Relaxed point defects in LaYO3 (Pnma)

Each is one defect in a periodic cell, named by the atoms that it adds and removes. Nearby atoms may have rearranged, and its site needn't be the most stable one. Unless it was free, the lattice is the bulk crystal's, which may come from another functional.

One interstitial N atom (La16NO48Y16, charge +3), loosely relaxed in r2SCAN:
81
Lattice="0 0 11.7679 -6.0896 -8.5273 5.884 6.0896 -8.5273 5.884" pbc="T T T"
La -0.306 -1.991 2.998
O 1.316 -3.348 4.238
O -1.74 -3.826 4.507
O -0.372 -6.415 5.07
Y 0.104 -4.392 5.652
La -2.831 -6.386 5.841
Y -6.038 -8.474 5.913
Y -0.031 -8.496 5.922
La 3.363 -6.451 6.026
O -0.236 -2.167 6.914
O 1.922 -8.055 6.957
O -4.237 -7.85 7.041
O 1.785 -4.925 7.033
N -1.465 -2.832 7.028
O -1.239 -7.587 7.613
O -1.167 -4.12 7.647
O 4.93 -8.113 7.732
O 3.387 -10.742 8.031
O -2.672 -10.566 8.111
Y 3.008 -8.582 8.833
Y -2.98 -8.445 8.784
La 0.372 -6.237 8.796
Y -3.067 -12.735 8.906
La -0.293 -10.833 8.871
La -0.226 -2.191 9.408
O 2.638 -6.481 9.545
O -3.415 -6.323 9.609
O 1.212 -12.373 9.934
O -5.007 -8.878 9.877
O 1.123 -3.969 9.941
O 1.229 -9.311 9.967
O 4.271 -9.285 10.569
O -1.848 -3.591 10.615
O -1.784 -12.089 10.656
O -1.901 -8.961 10.682
O -0.346 -14.911 11.042
O -0.346 -6.45 10.973
La 2.684 -10.88 11.372
La -3.263 -10.528 11.671
Y 0.082 -8.575 11.716
Y -0.013 -12.804 11.849
Y 5.979 -8.454 11.769
La 3.285 -6.231 11.832
La -2.751 -6.618 11.861
Y -0.049 -4.357 11.854
O 0.313 -2.158 12.413
O 0.452 -10.676 12.545
O 2.012 -13.241 12.827
O -4.212 -8.334 12.804
O 1.82 -7.807 12.936
O 1.83 -4.747 12.993
O -1.289 -5.203 13.436
O -1.231 -13.554 13.546
O 4.819 -7.651 13.479
O -1.117 -8.214 13.615
O 3.743 -10.659 13.829
O -2.7 -10.751 13.962
Y -3 -4.372 14.544
La 0.293 -6.602 14.558
La 0.267 -15.087 14.669
Y -2.997 -12.822 14.688
Y -3.084 -8.614 14.729
Y 3.121 -8.387 14.663
Y 2.913 -12.804 14.824
La -0.304 -10.488 14.773
O -3.453 -6.495 15.366
O 2.703 -6.331 15.519
O 1.198 -8.964 15.781
O 1.212 -12.006 15.864
O -4.76 -9.233 16.017
O 4.297 -9.088 16.442
O -1.825 -9.184 16.515
O -1.986 -12.391 16.626
O -0.43 -14.915 16.881
Y 0.02 -12.775 17.612
La -3.31 -10.719 17.634
La 2.72 -10.515 17.565
O 0.36 -10.644 18.385
O 1.781 -13.586 18.74
O -1.115 -13.111 19.558
La 0.252 -14.76 20.532

One interstitial N atom (La16NO48Y16, charge +5), loosely relaxed in r2SCAN:
81
Lattice="0 0 11.7679 -6.0896 -8.5273 5.884 6.0896 -8.5273 5.884" pbc="T T T"
La -0.283 -2.188 2.988
O 1.258 -3.618 4.134
O -1.813 -3.81 4.795
La -3.554 -6.404 5.613
O -0.65 -6.394 5.761
Y 0.119 -4.024 5.861
Y -0.015 -0.023 5.873
La 3.285 -6.396 6.08
O 0.39 -2.106 6.724
N -1.123 -6.393 6.937
O -4.276 -8.009 7.041
O 1.743 -7.855 7.09
O 1.746 -4.936 7.084
O 4.816 -7.878 7.611
O -1.282 -7.508 7.553
O -1.283 -5.282 7.552
O 3.461 -10.664 8.02
O -2.57 -10.553 8.052
Y -3.013 -12.771 8.844
Y 3.08 -8.616 8.813
Y -3.193 -8.519 8.894
La -0.268 -10.714 9.012
La -0.27 -2.072 9.007
La 0.699 -6.396 9.121
O -3.466 -6.397 9.589
O 2.883 -6.394 9.609
O 1.092 -8.885 9.837
O 1.081 -3.907 9.827
O 1.292 -12.193 10.036
O -4.933 -9.158 9.951
O -1.801 -12.113 10.587
O 4.263 -9.233 10.585
O -1.841 -9.025 10.584
O -1.858 -3.782 10.598
O 0.078 -14.925 11.012
O -0.264 -6.395 11.197
La 2.814 -10.756 11.706
La -3.281 -10.533 11.66
Y -0.058 -12.737 11.783
Y 0.018 -8.575 11.787
La -2.75 -6.39 11.846
Y 0.017 -4.215 11.781
La 3.406 -6.4 11.939
O 0.415 -10.662 12.506
O 0.415 -2.133 12.503
O -4.17 -8.033 12.8
O 1.815 -13.326 12.925
O 1.857 -7.909 12.958
O 1.86 -4.883 12.952
O -1.274 -13.435 13.496
O -1.084 -8.01 13.639
O 4.893 -7.955 13.568
O -1.079 -4.768 13.642
O 3.518 -10.772 13.938
O -2.634 -10.654 13.904
La 0.423 -6.39 14.353
Y -3.01 -8.557 14.643
Y -3.012 -4.232 14.646
La 0.151 -14.919 14.659
Y -3.014 -12.703 14.698
Y 3.074 -8.55 14.73
Y 2.896 -12.802 14.776
La -0.288 -10.611 14.754
O -3.436 -6.394 15.138
O 2.671 -6.397 15.531
O 1.146 -12.172 15.828
O 1.257 -9.185 15.904
O -4.802 -9.116 15.916
O -1.834 -12.09 16.475
O 4.29 -9.213 16.468
O -1.814 -8.977 16.565
O -0.359 -14.924 16.94
La 2.806 -10.788 17.546
Y -0.017 -12.77 17.645
La -3.278 -10.559 17.592
Y 0.119 -8.765 17.63
Y 6.026 -8.587 17.668
O 0.381 -10.683 18.492
O 1.926 -13.275 18.677
O -1.199 -13.378 19.449
La 0.282 -14.929 20.386

One interstitial N atom (La16NO48Y16, charge -2, atomic moments summing to 0.8 μB), relaxed in r2SCAN:
81
Lattice="0 0 11.7679 -6.0896 -8.5273 5.884 6.0896 -8.5273 5.884" pbc="T T T"
La -0.195 -1.978 2.936
Y -2.987 -4.192 3.147
O 1.24 -3.576 4.156
O -1.534 -3.05 4.417
O -0.439 -6.293 5.133
Y 0.037 -8.443 5.927
La -2.87 -6.668 5.862
N -2.914 -4.267 5.876
Y -0.258 -4.161 5.871
La 3.364 -6.184 5.987
O 0.296 -2.043 6.712
O 1.898 -4.612 6.948
O -4.203 -8.321 6.994
O 1.811 -7.72 7.073
O 4.947 -8.096 7.705
O -1.201 -7.838 7.702
O 3.353 -10.628 8.022
O -0.886 -4.554 8.02
O -2.73 -10.684 8.097
Y -3.065 -4.316 8.632
Y 3.008 -8.527 8.779
La 0.346 -6.314 8.767
La -0.335 -10.752 8.889
Y -2.99 -8.523 8.889
La -0.307 -2.292 8.985
O -3.344 -6.409 9.624
O 2.715 -6.358 9.562
O 0.937 -12.468 9.705
O 1.205 -9.211 9.955
O -4.924 -8.951 9.98
O 1.26 -3.762 10.054
O -1.801 -9.342 10.595
O -1.904 -12.438 10.729
O 4.175 -8.694 10.708
O -1.925 -3.906 10.699
O -0.301 -14.995 10.956
O -0.335 -6.491 11.046
La -3.398 -10.863 11.674
Y -0.032 -8.607 11.733
Y 0.194 -12.88 11.802
La 2.868 -10.394 11.782
Y -6.046 -8.475 11.849
La 3.368 -6.502 11.848
Y 0.028 -4.349 11.828
La -2.767 -6.192 11.861
O 0.317 -2.226 12.405
O 0.461 -10.762 12.534
O 1.92 -8.094 12.874
O -4.247 -7.769 12.92
O 1.79 -5.028 13.001
O 1.559 -13.92 13.207
O -1.239 -13.484 13.511
O -1.086 -8.124 13.643
O 4.856 -7.806 13.581
O -1.222 -4.938 13.621
O -2.662 -10.654 13.917
O 3.419 -10.626 14.065
Y -3.083 -8.544 14.629
La 0.297 -6.488 14.647
La 0.249 -15.056 14.703
Y -2.994 -12.752 14.722
Y 2.999 -4.29 14.707
La -0.282 -10.553 14.787
Y 3.099 -8.501 14.791
O -3.405 -6.414 15.354
O 2.667 -6.391 15.507
O 1.24 -12.107 15.812
O 1.112 -8.936 15.799
O -4.841 -9.21 15.857
O -1.771 -12.012 16.424
O 4.261 -9.275 16.502
O -1.912 -8.949 16.557
O -0.311 -14.814 17.005
Y -0.017 -12.698 17.599
La 2.771 -10.84 17.56
La -3.37 -10.553 17.562
Y 6.045 -8.56 17.583
O 0.343 -10.557 18.387
O 1.93 -13.143 18.746
O -1.205 -13.225 19.422
La 0.33 -14.743 20.454

One interstitial N atom (La16NO48Y16, atomic moments summing to 0.7 μB), loosely relaxed in r2SCAN:
81
Lattice="0 0 11.7679 -6.0896 -8.5273 5.884 6.0896 -8.5273 5.884" pbc="T T T"
La -0.302 -1.985 3.008
O 1.217 -3.49 4.103
O -1.937 -3.835 4.787
O -0.33 -6.344 5.041
Y 0.036 -4.25 5.829
Y 0.009 -8.457 5.886
La 3.378 -6.471 5.941
La -2.826 -6.237 5.856
O 0.351 -2.106 6.622
O 1.993 -8.087 6.902
O -4.277 -7.814 7.039
O 1.865 -4.912 7.007
N -1.429 -7.475 7.484
O 4.956 -8.112 7.74
O -1.077 -4.585 7.78
O 3.399 -10.71 8.036
O -2.682 -10.559 8.075
O -0.723 -8.423 8.185
La -0.242 -10.832 8.81
Y 2.998 -8.573 8.849
La 0.38 -6.09 8.822
Y -3.076 -12.706 8.86
Y -3.041 -8.46 8.854
La -0.304 -2.231 8.884
O 2.685 -6.44 9.564
O -3.446 -6.301 9.647
O 1.154 -12.406 9.896
O -4.977 -8.916 9.892
O 1.124 -3.882 9.868
O 1.28 -9.356 10.055
O -1.829 -12.067 10.619
O 4.268 -9.23 10.589
O -1.816 -3.539 10.612
O -2.04 -8.859 10.831
O -0.316 -14.914 11.005
O -0.337 -6.376 11.019
La 2.74 -10.745 11.676
La -3.37 -10.562 11.704
Y 0.027 -8.541 11.712
Y -0.035 -12.772 11.782
Y 6.038 -8.496 11.786
Y -0.04 -4.236 11.81
La -2.741 -6.517 11.877
La 3.355 -6.267 11.85
O 0.357 -10.649 12.529
O 0.37 -2.122 12.522
O 1.93 -4.675 12.844
O 1.922 -13.209 12.851
O -4.241 -8.039 12.919
O 1.832 -7.82 12.882
O -1.205 -13.528 13.514
O 4.852 -7.73 13.497
O -1.209 -4.981 13.524
O -1.114 -8.114 13.648
O -2.665 -10.708 13.954
O 3.408 -10.57 13.953
La 0.299 -15.043 14.604
Y 3.091 -8.449 14.642
La 0.314 -6.499 14.595
Y -3.006 -4.285 14.63
Y -2.958 -12.808 14.656
Y 3.022 -12.744 14.746
Y -3.07 -8.58 14.748
La -0.266 -10.489 14.776
O -3.41 -6.452 15.39
O 2.716 -6.299 15.445
O 1.222 -12.026 15.835
O 1.154 -8.904 15.777
O -4.838 -9.295 15.908
O -1.826 -9.186 16.541
O 4.216 -8.958 16.505
O -1.913 -12.328 16.555
O -0.385 -14.906 16.864
La 2.753 -10.514 17.535
Y 0.062 -12.778 17.568
La -3.332 -10.741 17.581
Y -6.044 -8.53 17.616
O 0.396 -10.654 18.323
O 1.827 -13.466 18.778
O -1.109 -13.147 19.5
La 0.305 -14.78 20.482

One interstitial N atom (La16NO48Y16, charge +2, atomic moments summing to 0.8 μB), loosely relaxed in r2SCAN:
81
Lattice="0 0 11.7679 -6.0896 -8.5273 5.884 6.0896 -8.5273 5.884" pbc="T T T"
La -0.237 -1.977 2.94
O 1.21 -3.539 4.127
O -1.958 -3.957 4.885
O -0.012 -6.4 5.139
La -2.311 -6.395 5.689
La 2.978 -6.403 5.715
Y 5.907 -8.41 5.827
Y 0.043 -4.152 5.913
Y -0.04 -0.059 5.951
O 0.389 -2.119 6.73
O 1.887 -7.986 7.028
O -4.161 -7.557 6.998
O 1.875 -4.83 7.034
O -1.131 -7.924 7.703
O -1.147 -4.901 7.689
O 5.082 -8.098 7.865
O -2.778 -10.564 8.004
O 3.436 -10.662 8.106
La 0.344 -6.404 8.716
Y 3.031 -12.775 8.815
Y -3.096 -12.69 8.786
Y 3.075 -8.521 8.835
Y -2.982 -8.452 8.877
Y -2.98 -4.342 8.874
La -0.317 -10.68 8.974
La -0.32 -2.079 8.975
O 2.8 -6.39 9.616
O -3.457 -6.397 9.654
O 1.139 -12.28 10.001
O 1.222 -9.168 9.969
O -4.917 -8.976 9.954
O 1.22 -3.6 9.966
O -1.919 -12.133 10.633
O 4.246 -9.195 10.647
O -1.843 -9.125 10.594
O -1.851 -3.652 10.59
O -0.788 -14.915 10.803
O -0.32 -6.391 10.994
La 2.704 -10.692 11.591
Y -0.186 -12.895 11.702
La -3.351 -10.597 11.703
Y -0.004 -8.543 11.744
Y -0.008 -4.239 11.734
La -2.742 -6.393 11.935
La 3.27 -6.386 11.938
O 0.368 -2.018 12.448
O 0.376 -10.763 12.452
N 1.209 -14.943 12.602
O 1.903 -13.787 12.884
O -4.225 -7.972 12.891
O 1.815 -7.98 12.894
O 1.816 -4.792 12.887
O -1.218 -7.927 13.523
O -1.217 -4.843 13.523
O -1.017 -13.212 13.738
O 4.908 -8.053 13.667
O 3.31 -10.761 13.886
O -2.65 -10.652 13.981
La 0.285 -6.384 14.508
Y -3.026 -12.788 14.712
La -0.239 -10.826 14.705
Y 2.985 -8.632 14.668
Y -3.053 -8.542 14.697
La 0.13 -14.906 14.976
O 2.575 -6.397 15.235
O -3.359 -6.393 15.387
O 1.146 -12.387 15.813
O 1.214 -9.275 15.896
O -4.957 -9.009 15.88
O -1.858 -12.133 16.54
O 4.16 -9.156 16.532
O -1.952 -8.84 16.646
O -0.455 -14.927 17.174
La -3.39 -10.621 17.479
La 2.746 -10.707 17.601
Y -0.041 -12.734 17.725
Y 0.042 -8.643 17.673
O 0.388 -10.676 18.493
O 1.866 -13.344 18.772
O -1.196 -13.301 19.534
La 0.262 -14.933 20.452

One interstitial N atom (La16NO48Y16, charge +4, atomic moments summing to 0.8 μB), loosely relaxed in r2SCAN:
81
Lattice="0 0 11.7679 -6.0896 -8.5273 5.884 6.0896 -8.5273 5.884" pbc="T T T"
La -0.258 -1.942 2.952
O 1.288 -3.345 4.211
O -1.871 -3.935 4.733
O -0.372 -6.453 5.002
Y 0.153 -4.472 5.597
La -2.833 -6.326 5.827
Y -0.029 -8.495 5.907
Y -6.014 -8.433 5.912
La 3.371 -6.467 6.041
O 1.964 -8.123 6.93
O -0.244 -2.239 6.854
O 1.748 -4.968 7.045
O -4.246 -7.8 7.054
N -1.374 -2.891 7.132
O -1.227 -7.552 7.598
O -1.171 -4.147 7.609
O 4.95 -8.117 7.735
O 3.42 -10.752 8.08
O -2.693 -10.549 8.112
Y 3.03 -8.584 8.838
Y -2.972 -8.414 8.772
La 0.384 -6.268 8.835
Y -3.071 -12.729 8.899
La -0.317 -10.821 8.865
O 2.646 -6.489 9.543
La -0.202 -2.145 9.461
O -3.416 -6.321 9.644
O 1.195 -12.351 9.937
O -4.997 -8.861 9.871
O 1.104 -3.96 9.929
O 1.226 -9.295 9.955
O -1.796 -12.072 10.649
O 4.289 -9.316 10.57
O -1.835 -3.555 10.578
O -1.893 -8.943 10.667
O -0.36 -14.898 11.03
O -0.344 -6.437 11.013
La 2.608 -10.852 11.336
La -3.255 -10.501 11.653
Y 0.073 -8.572 11.716
Y 5.98 -8.429 11.749
Y -0.035 -12.801 11.847
La 3.286 -6.224 11.829
La -2.754 -6.619 11.893
Y -0.054 -4.343 11.858
O 0.315 -2.138 12.366
O 0.444 -10.667 12.533
O -4.223 -8.341 12.806
O 1.98 -13.227 12.866
O 1.834 -7.824 12.931
O 1.825 -4.749 12.986
O -1.257 -13.564 13.533
O 4.832 -7.687 13.489
O -1.278 -5.152 13.474
O -1.135 -8.201 13.594
O 3.77 -10.729 13.719
O -2.714 -10.752 13.945
La 0.296 -6.605 14.509
Y -2.997 -4.368 14.579
La 0.267 -15.062 14.663
Y -3.013 -12.815 14.681
Y -3.073 -8.614 14.731
Y 3.116 -8.341 14.692
La -0.307 -10.497 14.783
Y 2.882 -12.825 14.86
O -3.465 -6.495 15.362
O 2.69 -6.318 15.529
O 1.216 -8.994 15.777
O 1.202 -12.017 15.873
O -4.736 -9.223 16.034
O 4.313 -9.093 16.428
O -1.799 -9.223 16.491
O -1.985 -12.403 16.614
O -0.425 -14.913 16.887
Y 0.019 -12.771 17.62
La -3.284 -10.727 17.629
La 2.719 -10.497 17.594
O 0.354 -10.645 18.388
O 1.791 -13.562 18.768
O -1.129 -13.112 19.551
La 0.251 -14.759 20.523

One interstitial Zn atom (La16O48Y16Zn, charge +2), loosely relaxed in r2SCAN:
81
Lattice="0 0 11.7679 -6.0896 -8.5273 5.884 6.0896 -8.5273 5.884" pbc="T T T"
Y 3.003 -4.303 3.006
La -0.312 -2.093 3.04
O 1.14 -3.629 4.132
O -1.878 -3.529 4.727
O -0.469 -6.421 5.069
Zn 1.33 -6.42 5.565
Y -5.974 -8.587 5.93
Y -0.149 -4.073 5.933
La -2.816 -6.377 6.01
La 3.884 -6.39 6.144
O 0.324 -2.102 6.714
O 1.839 -7.882 6.841
O 1.829 -4.956 6.852
O -4.224 -7.907 7.087
O -1.218 -7.973 7.694
O 4.937 -7.906 7.709
O -1.235 -4.887 7.68
O 3.394 -10.608 8.041
O -2.72 -10.711 8.113
Y 3.015 -12.751 8.842
Y 2.987 -8.504 8.794
La 0.197 -6.428 8.8
Y 2.961 -4.278 8.785
Y -3.066 -8.555 8.858
La -0.354 -10.672 8.992
La -0.355 -2.039 8.985
O 2.62 -6.389 9.512
O -3.372 -6.398 9.614
O 1.106 -9.012 9.897
O 1.124 -3.697 9.913
O 1.235 -12.086 10.015
O -4.943 -9.087 9.994
O -1.865 -9.186 10.641
O -1.865 -3.554 10.625
O -1.828 -12.268 10.674
O 4.132 -8.977 10.655
O -0.414 -6.382 11.046
O -0.134 -14.908 11.05
La -3.36 -10.699 11.658
La 2.745 -10.547 11.717
Y -0.054 -4.246 11.736
Y 0.107 -12.71 11.787
Y -0.036 -8.518 11.762
Y 6.047 -8.52 11.812
La 3.306 -6.366 11.804
La -2.814 -6.409 11.913
O 0.381 -10.613 12.543
O 0.376 -2.152 12.551
O 1.882 -13.348 12.941
O 1.798 -4.866 12.946
O -4.284 -7.936 12.967
O 1.795 -7.863 12.971
O -1.264 -7.909 13.529
O -1.266 -4.83 13.525
O -1.151 -13.368 13.585
O 4.887 -7.984 13.667
O -2.692 -10.703 13.912
O 3.362 -10.615 14.001
La 0.177 -6.362 14.455
La 0.365 -14.888 14.719
Y 3.043 -12.763 14.744
Y -3.05 -8.569 14.73
La -0.31 -10.746 14.793
Y 2.987 -8.485 14.775
O -3.362 -6.392 15.484
O 2.519 -6.398 15.749
O 1.1 -12.33 15.835
O -4.863 -9.157 15.897
O 1.163 -9.227 15.916
O -1.868 -9.33 16.473
O -1.983 -12.405 16.558
O 4.255 -9.003 16.583
O -0.359 -14.938 16.958
La -3.36 -10.817 17.596
La 2.74 -10.58 17.558
Y -0.038 -12.821 17.712
Y -0.166 -8.748 17.682
O 0.323 -10.716 18.483
O 1.783 -13.435 18.868
O -1.254 -13.453 19.504
La 0.34 -14.956 20.473

One interstitial Zn atom (La16O48Y16Zn), loosely relaxed in r2SCAN:
81
Lattice="0 0 11.7679 -6.0896 -8.5273 5.884 6.0896 -8.5273 5.884" pbc="T T T"
La -0.305 -2.18 3.076
O 1.24 -3.645 4.145
O -1.787 -3.708 4.659
O -0.222 -6.424 5.07
La -2.466 -6.384 5.689
Y 6.047 -8.47 5.93
Y 0.038 -4.233 5.924
Y -0.026 -0.062 5.933
La 3.248 -6.404 6.011
O -3.858 -8.126 6.614
O 0.359 -2.158 6.699
O 1.767 -7.898 7.06
O 1.75 -4.949 7.108
O 4.654 -7.858 7.587
O -1.197 -4.96 7.62
O -1.118 -8.098 7.714
O 3.4 -10.666 8.008
O -2.733 -10.654 8.075
La 0.182 -6.486 8.735
Y 2.925 -8.645 8.787
Y -3.118 -8.473 8.788
Y -3.077 -4.348 8.771
Y 2.848 -4.106 8.801
Y -3.026 -12.779 8.873
La -0.385 -10.623 8.944
La -0.389 -2.011 8.958
O -2.989 -6.416 9.578
O 2.828 -6.376 9.578
O 1.179 -12.138 9.948
O -4.886 -9.177 10.005
O 1.156 -9.106 10.008
O 1.219 -3.441 10.082
O 4.283 -9.132 10.533
O -1.825 -3.696 10.542
O -1.828 -12.094 10.627
O -1.849 -9.065 10.588
O -0.429 -14.9 10.95
O -0.167 -6.365 11.096
La -3.351 -10.563 11.603
La 2.75 -10.779 11.679
Y -0.031 -12.803 11.75
Y -0.008 -8.574 11.811
Y 0 -4.176 11.771
La -2.657 -6.396 11.852
La 3.157 -6.388 11.926
O 2.177 -13.223 12.514
O 0.383 -10.696 12.566
O 0.382 -2.038 12.579
O -4.177 -7.984 12.793
O 1.797 -7.925 12.993
O 1.831 -4.809 12.959
Zn 1.347 -14.942 13.314
O -1.389 -13.244 13.495
O -1.217 -7.859 13.54
O -1.151 -4.755 13.586
O 4.938 -8.169 13.715
O 3.359 -10.712 13.943
O -2.72 -10.618 13.906
La 0.303 -6.334 14.539
Y -3.067 -8.538 14.642
La -0.324 -10.762 14.833
Y 2.995 -8.573 14.758
La -0.756 -14.792 15.077
O -3.382 -6.368 15.324
O 2.685 -6.417 15.446
O 1.132 -12.339 15.824
O -5.013 -8.917 15.756
O 1.253 -9.315 15.919
O -1.809 -12.296 16.428
O -1.777 -9.143 16.394
O 4.236 -9.177 16.545
O -0.511 -14.956 17.368
La 2.734 -10.782 17.497
La -3.332 -10.541 17.595
Y 0.04 -8.604 17.638
Y -0.02 -12.78 17.763
O 0.345 -10.683 18.443
O 1.975 -13.274 18.635
O -1.137 -13.294 19.606
La 0.256 -15.027 20.504
Y 2.987 -12.752 20.531

One interstitial Zn atom (La16O48Y16Zn, charge -2), loosely relaxed in r2SCAN:
81
Lattice="0 0 11.7679 -6.0896 -8.5273 5.884 6.0896 -8.5273 5.884" pbc="T T T"
La -0.204 -2.098 2.971
O 1.11 -3.766 4.002
O -1.907 -3.819 4.774
O -0.443 -6.44 5.179
La -2.881 -5.832 5.742
Y 0.076 -4.3 5.888
Y -0.003 -0.041 5.858
Y -0.194 -8.576 5.96
Zn -3.129 -8.423 5.987
La 3.402 -6.587 6.007
O 0.351 -2.194 6.603
O 1.926 -8.156 6.942
O 1.828 -5.031 7.03
O -4.523 -7.59 7.353
O 4.885 -7.933 7.634
O -1.173 -4.804 7.714
O 3.464 -10.662 7.988
O -0.695 -8.296 8.221
O -2.678 -10.642 8.262
Y 3.054 -4.283 8.748
Y 3.08 -8.572 8.829
Y -2.942 -8.393 8.799
La 0.355 -6.352 8.76
Y -3.006 -12.807 8.93
Y -3.014 -4.235 8.923
La -0.331 -2.154 8.862
La -0.266 -10.568 8.967
O 2.699 -6.451 9.545
O -3.327 -6.321 9.672
O -4.842 -9.126 9.947
O 1.189 -3.692 9.9
O 1.29 -12.226 10.004
O 1.395 -9.207 10.16
O 4.362 -9.282 10.515
O -1.834 -12.059 10.642
O -1.779 -3.445 10.608
O -1.913 -8.871 10.784
O -0.281 -14.844 10.971
O -0.311 -6.317 11.022
Y -0.059 -12.733 11.748
La 2.733 -10.693 11.664
La -3.324 -10.463 11.679
Y -0.017 -4.197 11.747
Y 0.059 -8.452 11.792
La 3.402 -6.309 11.848
La -2.703 -6.572 11.943
O 0.343 -10.576 12.433
O 0.481 -2.067 12.468
O -4.129 -8.17 12.811
O 1.974 -4.657 12.837
O 1.85 -13.042 12.951
O 1.777 -7.736 13.002
O 4.754 -7.843 13.385
O -1.2 -13.406 13.519
O -1.168 -7.968 13.645
O -1.122 -4.821 13.569
O -2.722 -10.719 13.908
O 3.385 -10.585 13.973
La 0.251 -14.909 14.638
La -0.184 -10.643 14.745
Y 3.038 -8.451 14.684
La 0.267 -6.395 14.685
Y -3.076 -8.645 14.852
O -3.338 -6.38 15.236
O -5.344 -8.776 15.346
O 2.676 -6.359 15.522
O 1.251 -12.128 15.924
O 1.207 -9.057 15.887
O -1.541 -9.659 16.232
O -1.872 -12.62 16.535
O 4.159 -8.866 16.582
O -0.286 -14.989 16.942
La 2.683 -10.433 17.51
Y -5.954 -8.484 17.567
Y 0.089 -12.835 17.669
La -3.126 -11.099 17.739
O 0.313 -10.731 18.467
O 1.857 -13.504 18.777
O -1.206 -13.358 19.448
Y 3.053 -12.734 20.449
La 0.326 -15.011 20.461

One interstitial Zn atom (La16O48Y16Zn, charge -4), loosely relaxed in r2SCAN:
81
Lattice="0 0 11.7679 -6.0896 -8.5273 5.884 6.0896 -8.5273 5.884" pbc="T T T"
La -0.225 -2.13 2.98
O 1.166 -3.737 4.091
O -1.595 -3.025 4.519
O -0.371 -6.399 5.148
La -2.923 -6.91 5.72
Y 0.062 -8.483 5.887
Zn -3.038 -4.254 5.893
Y -0.259 -4.232 5.938
La 3.443 -6.16 6.015
O 0.295 -2.055 6.724
O 1.946 -4.611 6.949
O 1.811 -7.724 7.048
O -4.257 -8.39 7.076
O 4.845 -7.819 7.609
O -1.171 -8.004 7.734
O 3.36 -10.571 7.998
O -2.678 -10.726 8.103
O -0.722 -4.492 8.211
Y 3.046 -8.496 8.743
Y -2.989 -4.357 8.664
La 0.341 -6.427 8.753
La -0.33 -10.611 8.907
Y -3.036 -8.54 8.921
Y 3 -12.681 9.003
La -0.311 -2.214 8.971
O 0.732 -12.542 9.455
O 2.69 -6.311 9.56
O -3.35 -6.468 9.668
O 1.182 -9.037 9.928
O -4.833 -9.219 10.058
O 1.368 -3.558 10.153
O -1.799 -9.317 10.613
O 4.268 -8.65 10.587
O -1.938 -12.428 10.719
O -1.933 -3.892 10.764
O -0.284 -14.981 10.942
O -0.331 -6.433 11.023
La -3.435 -10.877 11.65
Y 0.271 -12.806 11.726
Y -0.052 -8.552 11.774
Y -6.009 -8.49 11.784
Y 0.034 -4.306 11.79
La 2.931 -10.127 11.945
La 3.391 -6.462 11.863
La -2.736 -6.203 11.908
O 0.279 -2.194 12.413
O 0.38 -10.637 12.515
O -4.222 -7.844 12.844
O 1.867 -8.001 12.963
O 1.789 -4.982 12.982
O 1.607 -14.013 13.145
O 4.838 -7.971 13.546
O -1.154 -13.298 13.573
O -1.161 -7.911 13.572
O -1.163 -4.779 13.66
O -2.667 -10.652 13.883
O 3.429 -10.6 14.274
Y -3.055 -8.568 14.558
La 0.236 -14.906 14.684
Y -3.026 -12.73 14.733
La 0.282 -6.356 14.658
Y 3.037 -4.307 14.699
La -0.272 -10.685 14.773
Y 3.064 -8.468 14.875
O -3.419 -6.437 15.166
O 2.677 -6.383 15.55
O 1.173 -12.259 15.772
O 1.16 -9.115 15.847
O -4.831 -9.069 15.885
O -1.779 -12.055 16.449
O -1.859 -9.034 16.468
O 4.223 -9.183 16.598
O -0.271 -14.843 17.018
La 2.748 -10.835 17.528
Y -0.024 -12.731 17.642
La -3.381 -10.576 17.568
Y 6.019 -8.546 17.649
O 0.345 -10.602 18.404
O 1.939 -13.149 18.674
O -1.358 -13.48 19.279
La 0.322 -14.82 20.459

One interstitial Zn atom (La16O48Y16Zn, charge -3, atomic moments summing to 0.6 μB), loosely relaxed in r2SCAN:
81
Lattice="0 0 11.7679 -6.0896 -8.5273 5.884 6.0896 -8.5273 5.884" pbc="T T T"
La -0.219 -2.143 2.986
O 1.18 -3.726 4.104
O -1.579 -3.08 4.496
O -0.414 -6.363 5.165
La -2.933 -6.911 5.737
Y 0.057 -8.472 5.89
La 3.429 -6.165 6.023
Y -0.22 -4.215 5.951
O 0.303 -2.055 6.709
O 1.938 -4.603 6.94
O -4.229 -8.383 7.048
O 1.808 -7.721 7.047
O 4.862 -7.841 7.623
O -1.166 -7.999 7.742
O 3.347 -10.575 8.004
O -2.684 -10.729 8.109
O -0.714 -4.499 8.212
Y 3.045 -8.49 8.744
Y -2.984 -4.372 8.691
La 0.341 -6.434 8.774
La -0.329 -10.601 8.887
Y -3.035 -8.546 8.92
Y 2.994 -12.665 8.975
La -0.301 -2.211 8.97
O 0.723 -12.537 9.453
O 2.695 -6.308 9.554
O -3.337 -6.462 9.661
O 1.177 -9.039 9.923
O -4.851 -9.197 10.042
O 1.37 -3.563 10.16
O -1.797 -9.317 10.616
O 4.239 -8.654 10.615
O -1.929 -12.437 10.725
O -1.939 -3.907 10.757
O -0.29 -14.982 10.956
O -0.33 -6.445 11.038
La -3.418 -10.873 11.64
Y 0.229 -12.822 11.714
Zn 3.05 -12.782 11.776
Y -0.048 -8.564 11.774
Y -6.014 -8.482 11.788
Y 0.032 -4.31 11.789
La 2.943 -10.124 11.927
La 3.389 -6.452 11.86
La -2.734 -6.197 11.911
O 0.293 -2.197 12.433
O 0.424 -10.673 12.5
O 1.901 -8.038 12.921
O -4.23 -7.825 12.863
O 1.772 -4.999 13.001
O 1.59 -13.957 13.169
O -1.169 -13.31 13.561
O 4.846 -7.963 13.556
O -1.144 -7.934 13.588
O -1.17 -4.782 13.658
O -2.653 -10.643 13.88
O 3.412 -10.622 14.237
Y -3.058 -8.566 14.569
La 0.229 -14.895 14.677
Y -3.031 -12.722 14.728
La 0.263 -6.353 14.672
Y 3.04 -4.315 14.704
La -0.254 -10.686 14.76
Y 3.066 -8.471 14.862
O -3.403 -6.415 15.198
O 2.663 -6.393 15.552
O 1.18 -12.255 15.775
O 1.146 -9.095 15.837
O -4.837 -9.074 15.876
O -1.763 -12.039 16.432
O -1.893 -8.998 16.511
O 4.235 -9.207 16.572
O -0.284 -14.84 16.998
La 2.746 -10.84 17.524
Y -0.022 -12.728 17.643
La -3.379 -10.585 17.573
Y 6.024 -8.556 17.644
O 0.342 -10.591 18.391
O 1.948 -13.131 18.678
O -1.36 -13.473 19.272
La 0.311 -14.826 20.461
